Relaxed structures: P21/c Co2Al9(001) on P63/mmc Ru(10-10)

3 cells of Co2Al9(001) on 10 of Ru(10-10), with [110] along [0001]; the film is strained by +3.2% and −2.3% in the plane and +0.1% along its normal. The learned potential PET-MAD placed the film on the substrate, for up to three pairs of terminations. DFT then relaxed up to 6 Å on each side of the interface, with the rest of the substrate held and the rest of the film rigid, and the same atoms of each slab alone.

The interface (81 Al, 18 Co and 100 Ru atoms), relaxed in r2SCAN+rVV10:
199
Lattice="0 8.5338 0 -13.4958 -4.2669 0 0 0 35.84" pbc="T T F"
Ru -10.796 -1.071 6.55
Ru -8.097 -1.071 6.55
Ru -5.397 -1.071 6.55
Ru -10.796 3.196 6.55
Ru -8.097 3.196 6.55
Ru -5.397 3.196 6.55
Ru -2.698 3.196 6.55
Ru 0.001 3.196 6.55
Ru -2.698 7.463 6.55
Ru 0.001 7.463 6.55
Ru -12.144 -3.204 7.211
Ru -12.144 1.063 7.211
Ru -9.445 1.063 7.211
Ru -6.746 1.063 7.211
Ru -4.047 1.063 7.211
Ru -1.348 1.063 7.211
Ru -9.445 5.33 7.211
Ru -6.746 5.33 7.211
Ru -4.047 5.33 7.211
Ru -1.348 5.33 7.211
Ru -12.147 -1.068 8.735
Ru -9.448 -1.068 8.735
Ru -6.749 -1.068 8.735
Ru -4.05 -1.068 8.735
Ru -12.147 3.199 8.735
Ru -9.448 3.199 8.735
Ru -6.749 3.199 8.735
Ru -4.05 3.199 8.735
Ru -1.35 3.199 8.735
Ru -1.35 7.466 8.735
Ru -10.797 -3.202 9.504
Ru -10.797 1.065 9.504
Ru -8.098 1.065 9.504
Ru -5.399 1.065 9.504
Ru -2.699 1.065 9.504
Ru 0 1.065 9.504
Ru -8.098 5.332 9.504
Ru -5.399 5.332 9.504
Ru -2.699 5.331 9.504
Ru 0 5.332 9.504
Ru -10.797 -1.067 11.089
Ru -8.098 -1.067 11.089
Ru -5.399 -1.067 11.089
Ru -10.797 3.2 11.089
Ru -8.098 3.2 11.089
Ru -5.399 3.2 11.089
Ru -2.7 3.2 11.089
Ru -0.001 3.2 11.089
Ru -2.7 7.466 11.089
Ru -0.001 7.466 11.089
Ru -12.153 -3.205 11.839
Ru -1.349 1.066 11.847
Ru -9.443 5.333 11.84
Ru -12.151 1.063 11.851
Ru -9.442 1.066 11.854
Ru -6.744 1.073 11.863
Ru -4.045 1.074 11.865
Ru -6.748 5.331 11.852
Ru -4.053 5.325 11.867
Ru -1.354 5.324 11.863
Ru -12.151 -1.064 13.409
Ru -6.755 -1.061 13.429
Ru -4.053 -1.068 13.417
Ru -9.423 -1.043 13.409
Ru -12.169 3.166 13.413
Ru -9.446 3.188 13.412
Ru -1.347 3.2 13.447
Ru -1.342 7.453 13.421
Ru -6.747 3.196 13.45
Ru -4.048 3.201 13.464
Ru -10.797 -3.206 14.105
Ru -13.483 -3.218 14.18
Ru -10.795 1.062 14.177
Ru -8.08 1.067 14.224
Ru -5.376 1.079 14.22
Ru -2.674 1.063 14.18
Ru -8.115 5.337 14.183
Ru -5.422 5.331 14.197
Ru -2.717 5.317 14.215
Ru -0.014 5.324 14.228
Ru -10.75 -1.054 15.62
Ru -10.848 3.173 15.639
Ru -2.649 7.461 15.633
Ru -13.494 -1.098 15.685
Ru -5.45 -1.059 15.657
Ru -8.11 3.21 15.689
Ru -2.709 3.178 15.746
Ru -8.096 -1.042 15.767
Ru -13.489 3.163 15.771
Ru -5.371 3.219 15.757
Ru -12.095 -3.218 16.375
Ru -9.507 5.338 16.378
Ru -3.942 0.93 16.508
Ru -4.156 5.491 16.516
Ru -12.13 0.91 16.588
Ru -6.671 1.097 16.587
Ru -1.265 1.072 16.579
Ru -9.463 1.186 16.57
Ru -6.833 5.297 16.572
Ru -1.402 5.312 16.591
Al -11.366 -1.462 17.988
Al -10.1 3.561 18.014
Al -5.287 -0.579 18.137
Al -7.427 3.002 18.115
Al -2.628 7.093 18.075
Al -4.898 2.274 18.225
Al -0.525 3.5 18.173
Al -3.108 4.16 18.171
Al -8.131 0.048 18.27
Al -13.409 2.101 18.306
Al -8.478 -2.511 18.439
Al -13.126 -3.85 18.466
Al -2.313 1.316 18.735
Al -5.755 5.162 18.725
Al -10.812 1.057 18.753
Co -10.751 -3.186 19.538
Co -6.403 1.1 19.627
Co -1.689 5.377 19.633
Al -7.028 -1.073 20.338
Al -8.598 1.865 20.29
Al -11.635 3.254 20.305
Al -3.905 6.234 20.324
Al -12.832 -2.156 20.44
Al -9.924 -1.082 20.406
Al -4.147 0.409 20.511
Al -13.042 0.468 20.52
Al -2.633 3.344 20.524
Al -1.043 7.517 20.455
Al -5.558 3.147 20.594
Al -8.569 4.518 20.575
Co -10.772 1.107 21.122
Co -1.79 1.152 21.09
Co -6.227 5.363 21.093
Al -10.771 -3.098 22.095
Al -6.379 1.145 22.128
Al -1.767 5.492 22.15
Al -13.458 -3.891 22.468
Al -5.366 -1.388 22.485
Al -9.004 0.335 22.509
Al -9.869 2.877 22.475
Al -0.889 2.882 22.509
Al -4.442 4.65 22.494
Al -8.045 -2.132 22.551
Al -3.592 2.12 22.611
Al -12.536 2.157 22.581
Al -11.65 -0.415 22.813
Al -2.634 -0.391 22.819
Al -7.099 3.877 22.867
Co -7.153 -0.323 23.904
Co -11.652 3.944 23.904
Co -2.655 3.944 23.904
Al -4.916 0.476 24.419
Al -9.415 4.743 24.419
Al -0.418 4.743 24.419
Al -12.45 -2.408 24.465
Al -7.951 1.859 24.465
Al -3.453 6.126 24.465
Al -10.77 1.824 24.737
Al -1.772 1.824 24.737
Al -6.271 6.091 24.737
Al -9.368 -0.963 24.826
Al -4.87 3.304 24.826
Al -0.371 7.571 24.826
Co -11.706 -0.298 25.326
Co -2.709 -0.298 25.326
Co -7.207 3.969 25.326
Al -7.131 -0.381 26.329
Al -11.629 3.886 26.329
Al -2.632 3.886 26.329
Al -12.861 1.493 26.641
Al -3.864 1.493 26.641
Al -8.363 5.76 26.641
Al -10.97 -2.054 26.708
Al -4.529 -1.15 26.681
Al -6.471 2.213 26.708
Al -9.028 3.116 26.681
Al -0.031 3.116 26.681
Al -1.972 6.48 26.708
Al -10.204 0.598 27.07
Al -1.206 0.598 27.07
Al -5.705 4.865 27.07
Co -5.622 0.549 28.123
Co -10.121 4.816 28.123
Co -1.123 4.816 28.123
Al -12.427 -3.573 28.828
Al -7.928 0.694 28.828
Al -3.429 4.961 28.828
Al -5.95 -1.547 29.025
Al -10.449 2.719 29.025
Al -1.451 2.719 29.025
Al -12.432 0.295 29.077
Al -3.435 0.295 29.077
Al -7.933 4.562 29.077
Al -9.88 -1.695 29.206
Al -5.381 2.572 29.206
Al -0.883 6.839 29.206
Co -10.167 0.515 29.337
Co -1.17 0.515 29.337
Co -5.669 4.782 29.337

The strained slab of P21/c Co2Al9(001) alone (81 Al and 18 Co atoms), relaxed in r2SCAN+rVV10:
99
Lattice="0 8.5338 0 -13.4958 -4.2669 0 0 0 25.6" pbc="T T F"
Al -8.107 0.197 7.197
Al -12.605 4.464 7.196
Al -3.607 4.464 7.196
Al -8.879 -2.269 7.347
Al -11.699 -1.387 7.308
Al -13.377 1.998 7.347
Al -4.38 1.999 7.347
Al -7.201 2.88 7.308
Al -2.702 7.147 7.308
Al -5.23 -0.741 7.355
Al -9.729 3.525 7.355
Al -0.732 3.525 7.355
Al -10.747 1.057 7.777
Al -1.75 1.057 7.777
Al -6.248 5.323 7.777
Co -10.761 -3.205 8.556
Co -6.263 1.062 8.556
Co -1.764 5.329 8.556
Al -13.022 -2.432 9.377
Al -7.154 -1.064 9.376
Al -8.523 1.835 9.378
Al -11.653 3.203 9.376
Al -2.656 3.203 9.376
Al -4.025 6.101 9.377
Al -9.963 -1.082 9.536
Al -5.465 3.185 9.537
Al -0.966 7.452 9.537
Al -13.009 0.325 9.567
Al -4.012 0.325 9.566
Al -8.51 4.592 9.566
Co -10.759 1.091 10.2
Co -1.762 1.091 10.2
Co -6.261 5.357 10.2
Al -10.79 -3.117 11.143
Al -6.291 1.15 11.143
Al -1.792 5.417 11.143
Al -5.365 -1.392 11.528
Al -9.864 2.875 11.528
Al -0.867 2.875 11.528
Al -13.45 -3.907 11.579
Al -8.048 -2.152 11.638
Al -8.951 0.359 11.579
Al -12.547 2.115 11.639
Al -3.549 2.115 11.639
Al -4.453 4.626 11.579
Al -11.598 -0.424 11.905
Al -2.6 -0.425 11.905
Al -7.099 3.842 11.905
Co -7.124 -0.344 12.962
Co -11.623 3.923 12.962
Co -2.626 3.923 12.962
Al -12.421 -2.43 13.523
Al -4.887 0.455 13.477
Al -7.922 1.837 13.523
Al -9.386 4.722 13.477
Al -0.389 4.722 13.477
Al -3.423 6.104 13.523
Al -10.741 1.803 13.794
Al -1.743 1.803 13.794
Al -6.242 6.07 13.794
Al -9.339 -0.985 13.884
Al -4.841 3.282 13.884
Al -0.342 7.549 13.884
Co -11.677 -0.319 14.384
Co -2.679 -0.319 14.384
Co -7.178 3.948 14.384
Al -7.102 -0.403 15.387
Al -11.6 3.864 15.387
Al -2.603 3.864 15.387
Al -4.5 -1.172 15.739
Al -12.832 1.471 15.698
Al -3.835 1.471 15.698
Al -8.999 3.095 15.739
Al -0.002 3.095 15.739
Al -8.333 5.738 15.698
Al -10.94 -2.076 15.766
Al -6.442 2.191 15.766
Al -1.943 6.458 15.766
Al -10.174 0.576 16.128
Al -1.177 0.576 16.128
Al -5.676 4.843 16.128
Co -5.593 0.527 17.181
Co -10.091 4.794 17.181
Co -1.094 4.794 17.181
Al -12.397 -3.595 17.886
Al -7.899 0.672 17.886
Al -3.4 4.939 17.886
Al -5.921 -1.569 18.083
Al -12.402 0.274 18.135
Al -3.405 0.274 18.135
Al -10.419 2.698 18.083
Al -1.422 2.698 18.083
Al -7.904 4.541 18.135
Al -9.851 -1.716 18.264
Al -5.352 2.551 18.264
Al -0.854 6.818 18.264
Co -10.138 0.494 18.395
Co -1.141 0.494 18.395
Co -5.64 4.76 18.395

The interface (81 Al, 18 Co and 100 Ru atoms), relaxed in r2SCAN+rVV10:
199
Lattice="0 8.5338 0 -13.4958 -4.2669 0 0 0 35.84" pbc="T T F"
Ru -10.796 -1.071 6.676
Ru -8.097 -1.071 6.676
Ru -5.397 -1.071 6.676
Ru -10.796 3.196 6.676
Ru -8.097 3.196 6.676
Ru -5.397 3.196 6.676
Ru -2.698 3.196 6.676
Ru 0.001 3.196 6.676
Ru -2.698 7.463 6.676
Ru 0.001 7.463 6.676
Ru -12.144 -3.204 7.338
Ru -12.144 1.063 7.338
Ru -9.445 1.063 7.338
Ru -6.746 1.063 7.338
Ru -4.047 1.063 7.338
Ru -1.348 1.063 7.338
Ru -9.445 5.33 7.338
Ru -6.746 5.33 7.338
Ru -4.047 5.33 7.338
Ru -1.348 5.33 7.338
Ru -12.147 -1.068 8.862
Ru -9.448 -1.068 8.862
Ru -6.749 -1.068 8.862
Ru -4.05 -1.068 8.862
Ru -12.147 3.199 8.862
Ru -9.448 3.199 8.862
Ru -6.749 3.199 8.862
Ru -4.05 3.199 8.862
Ru -1.35 3.199 8.862
Ru -1.35 7.466 8.862
Ru -10.797 -3.202 9.631
Ru -10.797 1.065 9.631
Ru -8.098 1.065 9.631
Ru -5.399 1.065 9.631
Ru -2.699 1.065 9.631
Ru 0 1.065 9.631
Ru -8.098 5.332 9.631
Ru -5.399 5.332 9.631
Ru -2.699 5.331 9.631
Ru 0 5.332 9.631
Ru -10.797 -1.067 11.216
Ru -8.098 -1.067 11.216
Ru -5.399 -1.067 11.216
Ru -10.797 3.2 11.216
Ru -8.098 3.2 11.216
Ru -5.399 3.2 11.216
Ru -2.7 3.2 11.216
Ru -0.001 3.2 11.216
Ru -2.7 7.466 11.216
Ru -0.001 7.466 11.216
Ru -12.148 -3.206 11.975
Ru -12.145 1.071 11.981
Ru -9.438 1.074 11.997
Ru -6.745 1.073 11.997
Ru -4.057 1.063 11.991
Ru -1.351 1.058 11.964
Ru -9.438 5.328 11.986
Ru -6.747 5.333 11.99
Ru -4.058 5.334 11.998
Ru -1.347 5.335 11.971
Ru -12.162 -1.064 13.526
Ru -9.453 -1.064 13.527
Ru -1.335 3.199 13.503
Ru -1.361 7.46 13.542
Ru -6.765 -1.059 13.569
Ru -4.083 -1.073 13.564
Ru -12.163 3.186 13.551
Ru -9.447 3.206 13.571
Ru -6.742 3.212 13.6
Ru -4.081 3.186 13.554
Ru -10.809 -3.205 14.293
Ru -2.686 1.043 14.279
Ru -10.793 1.073 14.308
Ru -0.008 1.053 14.296
Ru -2.687 5.337 14.292
Ru 0.001 5.336 14.326
Ru -8.1 1.09 14.353
Ru -5.411 1.079 14.39
Ru -8.096 5.327 14.352
Ru -5.417 5.329 14.377
Ru -2.666 3.167 15.67
Ru -10.82 -1.054 15.757
Ru -8.123 -1.056 15.777
Ru -5.435 -1.065 15.839
Ru -10.813 3.172 15.784
Ru -0.026 3.205 15.774
Ru -2.679 7.46 15.818
Ru -0.027 7.459 15.842
Ru -8.083 3.247 15.915
Ru -5.386 3.212 15.942
Ru -12.111 -3.178 16.578
Ru -3.964 5.307 16.59
Ru -9.528 5.425 16.643
Ru -12.112 0.978 16.738
Ru -9.47 1.019 16.739
Ru -3.996 0.992 16.674
Ru -1.341 1.099 16.728
Ru -6.775 1.171 16.72
Ru -1.386 5.296 16.7
Ru -6.763 5.363 16.822
Al -7.21 -0.85 18.034
Al -2.675 3.135 18.01
Al -12.307 3.305 18.02
Al -9.611 3.269 17.971
Al -13.253 -1.692 18.212
Al -4.418 -1.312 18.172
Al -10.48 -0.899 18.239
Al -1.659 7.503 18.182
Al -5.069 4.313 18.521
Al -5.212 1.562 18.627
Co -7.225 3.37 18.793
Al -13.453 1.003 18.858
Al -8.597 5.453 18.934
Co -11.112 -3.347 18.965
Co -10.941 1.548 19.075
Co -2.637 5.226 19.083
Al -8.454 1.251 19.179
Co -1.769 1.36 19.165
Co -6.344 6.068 19.421
Al -13.254 -3.198 20.36
Al -5.513 -0.411 20.549
Al -9.828 3.462 20.547
Al -1.077 3.516 20.458
Al -3.603 2.936 20.582
Al -8.034 -1.147 20.722
Al -12.415 2.824 20.666
Al -4.371 5.724 20.673
Al -1.605 6.523 20.738
Al -10.576 -2.047 20.759
Al -6.338 2.195 20.768
Al -11.463 0.417 21.088
Al -7.103 4.696 21.133
Al -2.612 0.469 21.156
Co -11.618 4.685 21.982
Co -2.638 4.701 21.996
Co -7.112 0.45 22.179
Al -12.521 -1.686 22.639
Al -0.32 5.297 22.634
Al -4.846 1.155 22.701
Al -8.087 2.553 22.711
Al -9.329 5.303 22.687
Al -3.45 6.878 22.765
Al -6.247 -1.694 22.883
Al -9.339 -0.2 22.897
Al -10.787 2.595 22.934
Al -1.802 2.597 22.912
Al -4.863 3.994 22.877
Al -0.352 8.296 22.857
Co -11.638 0.448 23.538
Co -2.641 0.448 23.538
Co -7.14 4.715 23.538
Al -7.157 0.438 24.56
Al -11.655 4.705 24.56
Al -2.658 4.705 24.56
Al -8.26 -2.091 24.884
Al -10.885 -1.268 24.925
Al -4.518 -0.461 24.883
Al -12.759 2.176 24.884
Al -3.761 2.176 24.884
Al -6.386 2.999 24.925
Al -9.016 3.806 24.883
Al -0.019 3.806 24.883
Al -1.887 7.266 24.925
Al -10.093 1.293 25.336
Al -1.096 1.293 25.336
Al -5.594 5.56 25.336
Co -10.092 -2.997 26.27
Co -5.594 1.269 26.27
Co -1.095 5.536 26.27
Al -12.402 -2.328 26.888
Al -6.494 -0.852 26.928
Al -7.903 1.939 26.888
Al -10.992 3.415 26.928
Al -1.995 3.415 26.928
Al -3.404 6.206 26.888
Al -9.258 -0.895 27.113
Al -12.382 0.495 27.072
Al -3.385 0.495 27.072
Al -4.76 3.372 27.113
Al -7.883 4.762 27.072
Al -0.261 7.638 27.113
Co -10.148 1.262 27.849
Co -1.151 1.262 27.849
Co -5.65 5.529 27.849
Al -10.16 -3.009 28.695
Al -5.662 1.258 28.695
Al -1.163 5.525 28.695
Al -4.655 -1.185 29.042
Al -9.154 3.082 29.042
Al -0.157 3.082 29.042
Al -12.79 -3.817 29.214
Al -7.445 -2.041 29.171
Al -11.076 -0.528 29.167
Al -2.079 -0.527 29.167
Al -8.291 0.449 29.214
Al -11.943 2.226 29.171
Al -2.946 2.226 29.171
Al -6.577 3.739 29.167
Al -3.792 4.716 29.214

The strained slab of P21/c Co2Al9(001) alone (81 Al and 18 Co atoms), relaxed in r2SCAN+rVV10:
99
Lattice="0 8.5338 0 -13.4958 -4.2669 0 0 0 25.6" pbc="T T F"
Al -0.021 1.751 7.105
Al -2.175 3.59 7.239
Al -11.665 3.681 7.248
Al -6.798 -0.679 7.272
Al -4.577 5.633 7.332
Al -9.165 1.426 7.351
Al -11.396 -0.42 7.74
Al -8.981 -2.731 7.807
Co -11.325 -2.713 7.872
Al -2.425 -0.649 7.919
Al -6.937 3.617 7.894
Al -4.515 1.412 8.04
Al -0.088 5.779 8.074
Co -7.073 1.281 8.34
Co -2.033 1.645 8.398
Co -2.51 5.513 8.37
Co -6.636 5.902 8.379
Co -11.195 1.825 8.466
Al -10.33 4.049 9.54
Al -13.306 -2.88 9.607
Al -3.562 3.277 9.662
Al -8.13 -1.007 9.761
Al -5.615 -0.312 9.756
Al -1.052 3.834 9.755
Al -9.06 1.691 9.869
Al -4.584 5.808 9.864
Al -10.757 -1.896 9.975
Al -6.156 2.454 10.123
Al -12.654 3.007 10.136
Al -1.763 6.727 10.184
Al -11.802 0.532 10.379
Al -2.882 0.651 10.382
Al -7.427 4.873 10.366
Co -7.313 0.627 11.282
Co -2.819 4.876 11.285
Co -11.835 -3.675 11.4
Al -12.688 -1.507 11.928
Al -5.039 1.238 12.028
Al -8.12 2.763 12.04
Al -9.552 5.491 11.958
Al -0.52 5.467 11.986
Al -3.702 7.023 12.022
Al -6.492 -1.511 12.105
Al -9.537 -0.103 12.094
Al -2.002 2.764 12.138
Al -5.033 4.161 12.114
Al -0.555 0.001 12.16
Al -10.863 2.754 12.153
Co -11.817 0.622 12.8
Co -2.82 0.622 12.8
Co -7.319 4.889 12.8
Al -11.835 -3.655 13.822
Al -7.336 0.612 13.822
Al -2.837 4.879 13.822
Al -8.439 -1.917 14.145
Al -4.697 -0.287 14.145
Al -12.938 2.35 14.145
Al -3.94 2.35 14.145
Al -9.195 3.981 14.145
Al -0.198 3.981 14.145
Al -11.064 -1.094 14.187
Al -6.565 3.173 14.187
Al -2.066 7.44 14.187
Al -10.272 1.468 14.597
Al -1.275 1.468 14.597
Al -5.773 5.734 14.597
Co -10.271 -2.823 15.532
Co -5.773 1.444 15.532
Co -1.274 5.711 15.532
Al -12.581 -2.153 16.15
Al -6.673 -0.678 16.189
Al -8.082 2.113 16.15
Al -11.171 3.589 16.189
Al -2.174 3.589 16.189
Al -3.583 6.38 16.15
Al -12.561 0.67 16.334
Al -3.564 0.67 16.334
Al -8.062 4.937 16.334
Al -9.438 -0.721 16.375
Al -4.939 3.546 16.375
Al -0.44 7.813 16.375
Co -10.327 1.436 17.111
Co -1.33 1.436 17.111
Co -5.829 5.703 17.111
Al -10.339 -2.834 17.957
Al -5.841 1.432 17.957
Al -1.342 5.699 17.957
Al -4.834 -1.011 18.304
Al -9.333 3.256 18.304
Al -0.336 3.256 18.304
Al -7.624 -1.867 18.433
Al -11.255 -0.353 18.429
Al -2.257 -0.353 18.429
Al -12.122 2.4 18.433
Al -3.125 2.4 18.433
Al -6.756 3.914 18.429
Al -12.969 -3.643 18.476
Al -8.47 0.624 18.476
Al -3.971 4.891 18.476
